Relaxed surfaces of V12WTiTa6S38 (P1)

Miller indices refer to the conventional cell with roughly a = 14.7 Å, b = 14.7 Å, c = 6.0 Å, alpha = 90.0°, beta = 90.0°, gamma = 120.0°. A slab's termination, or an adsorbate's site, needn't be the most stable one. Unless it was free, the lattice is the bulk crystal's, which may come from another functional.

A (001) slab (76 S, 12 Ta, 2 Ti, 24 V and 2 W atoms, net moment 24.3 μB), relaxed in RPBE with the first 58 atoms held:
116
Lattice="14.8112 0 0 -7.4066 12.8095 0 0 0 26.3254" pbc="T T F"
S 6.975 0.943 10.533
S 10.189 2.329 10.542
S 4.278 2.814 10.519
S 1.444 4.93 10.536
S 10.496 5.604 10.535
S 4.708 6.281 10.538
S 7.705 7.678 10.513
S -0.822 10.335 10.547
S 13.002 0.21 10.616
S -1.517 3.525 10.566
S 7.388 4.282 10.629
S -1.168 6.963 10.583
S 1.953 8.317 10.557
S -3.865 9.118 10.552
S 5.103 9.732 10.552
S 2.387 11.663 10.57
S -3.607 12.374 10.568
S 8.18 11.035 10.746
S 1.169 1.562 10.757
V 14.807 0.002 12.382
S -5.437 12.588 13.944
S -0.75 1.718 14.073
S -0.042 8.534 14.122
S 6.285 11.329 14.091
S 10.946 0.468 14.191
S 4.973 1.225 14.216
S 8.149 2.501 14.168
S 2.283 3.074 14.186
S 11.221 3.755 14.217
S 5.434 4.499 14.181
S -0.332 5.12 14.212
S 8.55 5.853 14.189
S 2.675 6.513 14.207
S -3.131 7.215 14.193
S 5.951 7.884 14.209
S 8.926 9.306 14.195
S 3.123 9.953 14.181
S -2.846 10.515 14.217
S 0.363 11.933 14.19
Ta -2.3 5.261 15.517
Ta 3.989 8.164 15.512
Ta -1.764 12.166 15.49
V 2.825 1.217 15.614
V 12.174 1.959 15.625
V 6.324 2.847 15.596
V 0.368 3.138 15.609
V 9.146 4.09 15.602
V 6.674 5.911 15.576
V 0.712 6.898 15.629
V -1.854 8.641 15.634
V 7.034 9.659 15.618
Ti 1.044 10.065 15.632
V -4.932 10.995 15.611
V 4.352 11.533 15.618
W -7.163 12.803 15.625
Ta 9.034 0.699 15.742
Ta 3.384 4.617 15.755
Ta 9.72 7.58 15.769
S -5.427 12.585 7.522
S -0.744 1.73 7.637
S -0.024 8.527 7.62
S 10.987 0.459 7.695
S 4.986 1.218 7.705
S 8.172 2.499 7.665
S 2.276 3.055 7.682
S 11.245 3.741 7.716
S 5.45 4.486 7.683
S -0.318 5.099 7.715
S 8.558 5.853 7.684
S 2.686 6.503 7.697
S -3.123 7.212 7.687
S 5.971 7.899 7.7
S 8.925 9.32 7.702
S 3.146 9.949 7.689
S -2.831 10.512 7.714
S 6.279 11.311 7.653
S 0.384 11.93 7.686
Ta -2.295 5.277 8.999
Ta 4.011 8.118 8.997
Ta -1.738 12.168 8.984
V 2.851 1.211 9.138
V 12.24 1.955 9.146
V 6.355 2.825 9.1
V 0.357 3.073 9.134
V 9.167 4.1 9.107
V 6.675 5.904 9.08
V 0.715 6.889 9.137
V -1.832 8.654 9.134
V 7.028 9.74 9.14
Ti 1.074 10.059 9.135
V -4.905 10.989 9.135
V 4.399 11.502 9.131
Ta 9.081 0.693 9.236
W -7.168 12.8 9.155
Ta 3.378 4.584 9.251
Ta 9.715 7.587 9.274
S 6.963 0.946 17.037
S 10.174 2.33 17.048
S 4.275 2.821 17.022
S 1.434 4.933 17.046
S 10.48 5.609 17.039
S 4.696 6.289 17.041
S 7.691 7.682 17.016
S 12.937 0.222 17.12
S -1.54 3.532 17.069
S 7.375 4.287 17.129
S -1.18 6.966 17.085
S 1.943 8.319 17.059
S -3.875 9.123 17.055
S 5.086 9.735 17.053
S -0.828 10.339 17.05
S 2.371 11.667 17.075
S -3.615 12.382 17.082
S 1.193 1.616 17.25
S 8.182 10.987 17.25
V 0.013 0.018 18.409

A (001) slab (76 S, 12 Ta, 2 Ti, 24 V and 2 W atoms, net moment 24.8 μB), relaxed in RPBE with the first 77 atoms held:
116
Lattice="14.8112 0 0 -7.4066 12.8095 0 0 0 26.3254" pbc="T T F"
S -5.427 12.585 6.272
S 10.987 0.459 6.445
S -0.744 1.73 6.387
S 8.172 2.499 6.415
S 2.276 3.055 6.432
S 5.45 4.486 6.433
S 8.558 5.853 6.434
S 2.686 6.503 6.447
S -3.123 7.212 6.437
S 5.971 7.899 6.45
S -0.024 8.527 6.37
S 3.146 9.949 6.439
S 6.279 11.311 6.403
S 0.384 11.93 6.436
S 4.986 1.218 6.455
S 11.245 3.741 6.466
S -0.318 5.099 6.465
S 8.925 9.32 6.452
S -2.831 10.512 6.464
Ta -2.295 5.277 7.749
Ta 4.011 8.118 7.747
Ta -1.738 12.168 7.734
V 6.355 2.825 7.85
V 6.675 5.904 7.83
V 2.851 1.211 7.888
V 12.24 1.955 7.896
V 0.357 3.073 7.884
V 9.167 4.1 7.857
V 0.715 6.889 7.887
V -1.832 8.654 7.884
V 7.028 9.74 7.89
Ti 1.074 10.059 7.885
V -4.905 10.989 7.885
V 4.399 11.502 7.881
W -7.168 12.8 7.905
Ta 9.081 0.693 7.986
Ta 3.378 4.584 8.001
Ta 9.715 7.587 8.024
S 6.975 0.943 9.283
S 10.189 2.329 9.292
S 4.278 2.814 9.269
S -1.517 3.525 9.316
S 1.444 4.93 9.286
S 10.496 5.604 9.285
S 4.708 6.281 9.288
S -1.168 6.963 9.333
S 7.705 7.678 9.263
S 1.953 8.317 9.307
S -3.865 9.118 9.302
S 5.103 9.732 9.302
S -0.822 10.335 9.297
S 2.387 11.663 9.32
S -3.607 12.374 9.318
S 13.002 0.21 9.366
S 7.388 4.282 9.379
S 1.169 1.562 9.507
S 8.18 11.035 9.496
V 14.807 0.002 11.132
S -5.437 12.588 12.694
S -0.75 1.718 12.823
S 6.285 11.329 12.841
S 10.946 0.468 12.941
S 8.149 2.501 12.918
S 2.283 3.074 12.936
S 5.434 4.499 12.931
S 8.55 5.853 12.939
S -3.131 7.215 12.943
S -0.042 8.534 12.872
S 8.926 9.306 12.945
S 3.123 9.953 12.931
S 0.363 11.933 12.94
S 4.973 1.225 12.966
S 11.221 3.755 12.967
S -0.332 5.12 12.962
S 2.675 6.513 12.957
S 5.951 7.884 12.959
S -2.846 10.515 12.967
W 0.254 0.099 14.319
Ta -2.284 5.294 14.297
V 6.68 5.908 14.332
Ta 3.937 8.064 14.298
V 6.966 9.541 14.341
V -4.838 10.958 14.332
V 4.262 11.397 14.342
Ta -1.779 12.197 14.279
Ta 9.063 0.747 14.441
V 2.816 1.217 14.363
V 12.157 2.078 14.351
V 6.334 2.825 14.37
V 0.357 3.168 14.378
V 9.163 4.105 14.367
V 0.697 6.899 14.386
V -1.843 8.656 14.373
Ti 1.067 10.122 14.382
Ta 3.412 4.534 14.494
Ta 9.724 7.599 14.503
S 12.923 0.227 15.77
S 6.975 0.939 15.791
S 10.179 2.329 15.821
S 4.275 2.81 15.822
S -1.541 3.547 15.841
S 1.449 4.941 15.778
S 10.481 5.616 15.791
S 4.698 6.27 15.806
S -1.177 6.975 15.849
S 7.696 7.664 15.779
S 1.939 8.319 15.814
S -3.864 9.116 15.814
S 5.077 9.713 15.802
S -0.826 10.339 15.796
S 2.365 11.667 15.825
S -3.619 12.387 15.849
S 7.381 4.286 15.887
S 8.18 11.017 15.907
S 1.178 1.628 16.011
V 7.362 12.802 17.083

A (001) slab (76 S, 12 Ta, 2 Ti, 24 V and 2 W atoms, net moment 24.2 μB), relaxed in RPBE with the first 59 atoms held:
116
Lattice="14.8112 0 0 -7.4066 12.8095 0 0 0 26.3254" pbc="T T F"
V 0.013 0.018 6.666
S 1.193 1.616 7.825
S 8.182 10.987 7.825
S 7.375 4.287 7.946
S 12.937 0.222 7.955
S 6.963 0.946 8.038
S 10.174 2.33 8.027
S -1.54 3.532 8.006
S 1.434 4.933 8.03
S 10.48 5.609 8.037
S 4.696 6.289 8.034
S -1.18 6.966 7.991
S 1.943 8.319 8.016
S -3.875 9.123 8.02
S 5.086 9.735 8.022
S -0.828 10.339 8.025
S 2.371 11.667 8.001
S -3.615 12.382 7.993
S 4.275 2.821 8.053
S 7.691 7.682 8.059
Ta 9.034 0.699 9.333
Ta 3.384 4.617 9.32
Ta 9.72 7.58 9.306
V 0.712 6.898 9.446
V -1.854 8.641 9.441
Ti 1.044 10.065 9.444
V 2.825 1.217 9.462
V 12.174 1.959 9.451
V 6.324 2.847 9.479
V 0.368 3.138 9.466
V 9.146 4.09 9.473
V 6.674 5.911 9.499
V 7.034 9.659 9.457
V -4.932 10.995 9.464
V 4.352 11.533 9.457
W -7.163 12.803 9.45
Ta -2.3 5.261 9.558
Ta 3.989 8.164 9.563
Ta -1.764 12.166 9.585
S 10.946 0.468 10.885
S 4.973 1.225 10.86
S 8.149 2.501 10.908
S 2.283 3.074 10.89
S 11.221 3.755 10.858
S 5.434 4.499 10.895
S -0.332 5.12 10.864
S 8.55 5.853 10.887
S 2.675 6.513 10.868
S -3.131 7.215 10.883
S 5.951 7.884 10.866
S 8.926 9.306 10.88
S 3.123 9.953 10.895
S -2.846 10.515 10.858
S 0.363 11.933 10.885
S -0.75 1.718 11.002
S -0.042 8.534 10.954
S 6.285 11.329 10.984
S -5.437 12.588 11.132
V 14.807 0.002 12.694
S 12.882 0.225 14.317
S 1.142 1.559 14.314
S 8.159 11.034 14.319
S -1.545 3.558 14.528
S 5.079 9.698 14.537
S -3.574 12.369 14.523
S 6.986 0.945 14.645
S 10.177 2.336 14.618
S 4.31 2.85 14.627
S 7.392 4.277 14.571
S 1.44 4.953 14.596
S 10.489 5.594 14.647
S 4.707 6.28 14.644
S -1.176 6.968 14.61
S 7.7 7.644 14.629
S 1.939 8.309 14.63
S -3.849 9.067 14.601
S -0.813 10.328 14.631
S 2.38 11.635 14.585
W -0.006 0.012 15.874
Ta 9.094 0.659 15.891
V 2.855 1.229 15.918
V 12.303 1.884 15.917
V 0.329 3.091 15.931
Ta 3.362 4.607 15.894
Ta 9.691 7.578 15.904
V 7.01 9.708 15.917
V -4.907 10.967 15.923
V 4.534 11.559 15.926
V 6.351 2.833 16.093
V 9.167 4.087 16.087
V 6.667 5.897 16.108
V 0.698 6.879 16.051
V -1.844 8.648 16.05
Ti 1.049 10.031 16.061
Ta -2.33 5.251 16.171
Ta 3.983 8.148 16.173
Ta -1.732 12.16 16.164
S 11.043 0.441 17.395
S 4.944 1.213 17.421
S 2.237 3.032 17.408
S 11.267 3.679 17.433
S -0.324 5.077 17.423
S 5.971 7.912 17.432
S 8.896 9.352 17.406
S 3.179 9.998 17.435
S -2.871 10.522 17.42
S 6.263 11.287 17.449
S -0.772 1.745 17.457
S 8.186 2.477 17.503
S 5.435 4.482 17.497
S 8.562 5.857 17.501
S 2.692 6.499 17.473
S -3.134 7.194 17.488
S 0.376 11.94 17.479
S -5.529 12.597 17.453
S -0.033 8.522 17.581

A (001) slab with C added as an adsorbate (1 C, 76 S, 12 Ta, 2 Ti, 24 V and 2 W atoms, net moment 27.2 μB), relaxed in RPBE with the first 77 atoms held:
117
Lattice="7.4046 12.8095 0 -7.4066 12.8095 0 0 0 26.3254" pbc="T T F"
S -5.427 12.585 6.272
S -0.744 1.73 6.387
S 2.686 6.503 6.447
S -3.123 7.212 6.437
S -0.024 8.527 6.37
S 3.146 9.949 6.439
S 6.279 11.311 6.403
S 0.384 11.93 6.436
S 3.58 13.269 6.445
S 0.765 15.309 6.415
S -5.131 15.865 6.432
S -1.957 17.296 6.433
S 1.151 18.663 6.434
S -1.436 20.708 6.45
S -0.318 5.099 6.465
S -2.831 10.512 6.464
S -2.42 14.028 6.455
S 3.839 16.55 6.466
S 1.518 22.13 6.452
Ta -2.295 5.277 7.749
Ta 4.011 8.118 7.747
Ta -1.738 12.168 7.734
V -1.052 15.634 7.85
V -0.731 18.713 7.83
V 0.357 3.073 7.884
V 0.715 6.889 7.887
V -1.832 8.654 7.884
Ti 1.074 10.059 7.885
V -4.905 10.989 7.885
V 4.399 11.502 7.881
W -7.168 12.8 7.905
V -4.555 14.021 7.888
V 4.833 14.765 7.896
V 1.76 16.909 7.857
V -0.379 22.549 7.89
Ta 1.674 13.502 7.986
Ta -4.029 17.394 8.001
Ta 2.308 20.397 8.024
S -1.517 3.525 9.316
S 1.444 4.93 9.286
S -1.168 6.963 9.333
S 1.953 8.317 9.307
S -3.865 9.118 9.302
S 5.103 9.732 9.302
S -0.822 10.335 9.297
S 2.387 11.663 9.32
S -3.607 12.374 9.318
S -0.432 13.752 9.283
S 2.782 15.138 9.292
S -3.128 15.624 9.269
S 3.09 18.413 9.285
S -2.698 19.09 9.288
S 0.298 20.487 9.263
S 5.595 13.02 9.366
S -0.019 17.091 9.379
S -6.238 14.371 9.507
S 0.773 23.845 9.496
V 7.401 12.811 11.132
S -5.437 12.588 12.694
S -0.75 1.718 12.823
S 6.285 11.329 12.841
S -3.131 7.215 12.943
S -0.042 8.534 12.872
S 3.123 9.953 12.931
S 0.363 11.933 12.94
S 3.539 13.277 12.941
S 0.742 15.311 12.918
S -5.124 15.883 12.936
S -1.973 17.309 12.931
S 1.144 18.662 12.939
S 1.519 22.116 12.945
S -0.332 5.12 12.962
S 2.675 6.513 12.957
S -2.846 10.515 12.967
S -2.434 14.034 12.966
S 3.814 16.565 12.967
S -1.455 20.693 12.959
Ta -2.281 5.305 14.295
Ta 3.968 8.117 14.291
V -4.889 10.96 14.332
V 4.295 11.413 14.338
Ta -1.802 12.181 14.291
V -4.535 14.023 14.334
V 4.733 14.881 14.346
V -0.74 18.718 14.335
V -0.387 22.427 14.348
V 0.362 3.184 14.373
V 0.708 6.907 14.379
V -1.847 8.656 14.38
Ti 1.057 10.12 14.385
W -7.177 12.831 14.359
Ta 1.637 13.539 14.444
V -1.081 15.643 14.37
V 1.745 16.909 14.361
Ta -4.002 17.389 14.489
Ta 2.315 20.381 14.522
S -1.538 3.536 15.837
S 1.449 4.945 15.784
S -1.175 6.973 15.848
S 1.941 8.32 15.809
S -3.87 9.115 15.806
S 5.102 9.716 15.809
S -0.83 10.339 15.803
S 2.362 11.662 15.819
S 5.432 13 15.766
S -0.435 13.75 15.79
S 2.764 15.14 15.81
S -3.121 15.627 15.794
S 3.077 18.418 15.798
S -2.708 19.087 15.803
S 0.288 20.485 15.776
S -3.631 12.373 15.855
S -0.028 17.099 15.888
S 0.817 23.796 15.934
S -6.136 14.437 15.955
V 7.323 12.947 17.024
C 0.613 24.231 17.588

A (001) slab (76 S, 12 Ta, 2 Ti, 24 V and 2 W atoms, net moment 24.8 μB), relaxed in RPBE with the first 77 atoms held:
116
Lattice="7.4046 12.8095 0 -7.4066 12.8095 0 0 0 26.3254" pbc="T T F"
S -5.427 12.585 6.272
S -0.744 1.73 6.387
S 2.686 6.503 6.447
S -3.123 7.212 6.437
S -0.024 8.527 6.37
S 3.146 9.949 6.439
S 6.279 11.311 6.403
S 0.384 11.93 6.436
S 3.58 13.269 6.445
S 0.765 15.309 6.415
S -5.131 15.865 6.432
S -1.957 17.296 6.433
S 1.151 18.663 6.434
S -1.436 20.708 6.45
S -0.318 5.099 6.465
S -2.831 10.512 6.464
S -2.42 14.028 6.455
S 3.839 16.55 6.466
S 1.518 22.13 6.452
Ta -2.295 5.277 7.749
Ta 4.011 8.118 7.747
Ta -1.738 12.168 7.734
V -1.052 15.634 7.85
V -0.731 18.713 7.83
V 0.357 3.073 7.884
V 0.715 6.889 7.887
V -1.832 8.654 7.884
Ti 1.074 10.059 7.885
V -4.905 10.989 7.885
V 4.399 11.502 7.881
W -7.168 12.8 7.905
V -4.555 14.021 7.888
V 4.833 14.765 7.896
V 1.76 16.909 7.857
V -0.379 22.549 7.89
Ta 1.674 13.502 7.986
Ta -4.029 17.394 8.001
Ta 2.308 20.397 8.024
S -1.517 3.525 9.316
S 1.444 4.93 9.286
S -1.168 6.963 9.333
S 1.953 8.317 9.307
S -3.865 9.118 9.302
S 5.103 9.732 9.302
S -0.822 10.335 9.297
S 2.387 11.663 9.32
S -3.607 12.374 9.318
S -0.432 13.752 9.283
S 2.782 15.138 9.292
S -3.128 15.624 9.269
S 3.09 18.413 9.285
S -2.698 19.09 9.288
S 0.298 20.487 9.263
S 5.595 13.02 9.366
S -0.019 17.091 9.379
S -6.238 14.371 9.507
S 0.773 23.845 9.496
V 7.401 12.811 11.132
S -5.437 12.588 12.694
S -0.75 1.718 12.823
S 6.285 11.329 12.841
S -3.131 7.215 12.943
S -0.042 8.534 12.872
S 3.123 9.953 12.931
S 0.363 11.933 12.94
S 3.539 13.277 12.941
S 0.742 15.311 12.918
S -5.124 15.883 12.936
S -1.973 17.309 12.931
S 1.144 18.662 12.939
S 1.519 22.116 12.945
S -0.332 5.12 12.962
S 2.675 6.513 12.957
S -2.846 10.515 12.967
S -2.434 14.034 12.966
S 3.814 16.565 12.967
S -1.455 20.693 12.959
Ta -2.287 5.299 14.295
Ta 3.943 8.074 14.299
V -4.839 10.96 14.334
V 4.261 11.394 14.345
Ta -1.778 12.197 14.278
W -7.152 12.907 14.32
V -0.729 18.715 14.331
V -0.438 22.352 14.343
V 0.353 3.167 14.378
V 0.699 6.898 14.382
V -1.841 8.659 14.374
Ti 1.068 10.123 14.383
Ta 1.657 13.56 14.44
V -4.591 14.023 14.364
V 4.75 14.892 14.351
V -1.078 15.637 14.37
V 1.755 16.916 14.366
Ta -4.005 17.349 14.495
Ta 2.314 20.411 14.505
S -1.542 3.548 15.841
S 1.446 4.94 15.784
S -1.175 6.974 15.847
S 1.939 8.318 15.812
S -3.864 9.116 15.814
S 5.078 9.711 15.807
S -0.825 10.34 15.797
S 2.364 11.668 15.825
S 5.516 13.036 15.764
S -0.432 13.749 15.79
S 2.772 15.139 15.822
S -3.131 15.62 15.817
S 3.075 18.424 15.79
S -2.709 19.08 15.803
S 0.29 20.472 15.78
S -3.618 12.386 15.851
S -0.026 17.096 15.887
S 0.772 23.825 15.908
S -6.228 14.438 16.013
V 7.359 12.802 17.082
